Relaxed structures: Fm-3m BaO(100) on Pnma Sb2S3(100)

3 cells of BaO(100) on 1 of Sb2S3(100), with [011] along [010]; the film is strained by −1.6% and −4.1% in the plane and +2.2% along its normal. The learned potential PET-MAD placed the film on the substrate, for up to three pairs of terminations. DFT then relaxed up to 6 Å on each side of the interface, with the rest of the substrate held and the rest of the film rigid, and the same atoms of each slab alone.

The strained slab of Fm-3m BaO(100) alone (21 Ba and 21 O atoms), relaxed in r2SCAN+rVV10:
42
Lattice="3.8389 0 0 0 11.2201 0 0 0 30.24" pbc="T T F"
Ba 0.943 0.551 6.672
Ba 0.942 4.291 6.674
Ba 0.943 8.031 6.674
O 2.862 2.42 6.839
O 2.862 6.16 6.84
O 2.862 9.901 6.839
O 0.943 0.552 9.368
O 0.943 4.292 9.366
O 0.943 8.032 9.366
Ba 2.862 2.421 9.47
Ba 2.862 6.162 9.471
Ba 2.862 9.902 9.47
Ba 0.943 0.551 12.304
O 2.862 2.421 12.304
Ba 0.943 4.291 12.304
O 2.862 6.161 12.304
Ba 0.943 8.031 12.304
O 2.862 9.901 12.304
O 0.943 0.551 15.124
Ba 2.862 2.421 15.124
O 0.943 4.291 15.124
Ba 2.862 6.161 15.124
O 0.943 8.031 15.124
Ba 2.862 9.901 15.124
Ba 0.943 0.551 17.945
O 2.862 2.421 17.945
Ba 0.943 4.291 17.945
O 2.862 6.161 17.945
Ba 0.943 8.031 17.945
O 2.862 9.901 17.945
O 0.941 0.557 20.845
Ba 2.864 2.425 20.777
O 0.941 4.297 20.845
Ba 2.864 6.165 20.777
O 0.941 8.037 20.845
Ba 2.864 9.905 20.777
O 2.861 2.417 23.405
O 2.861 6.157 23.405
O 2.861 9.897 23.405
Ba 0.944 0.55 23.583
Ba 0.944 4.29 23.583
Ba 0.944 8.03 23.583
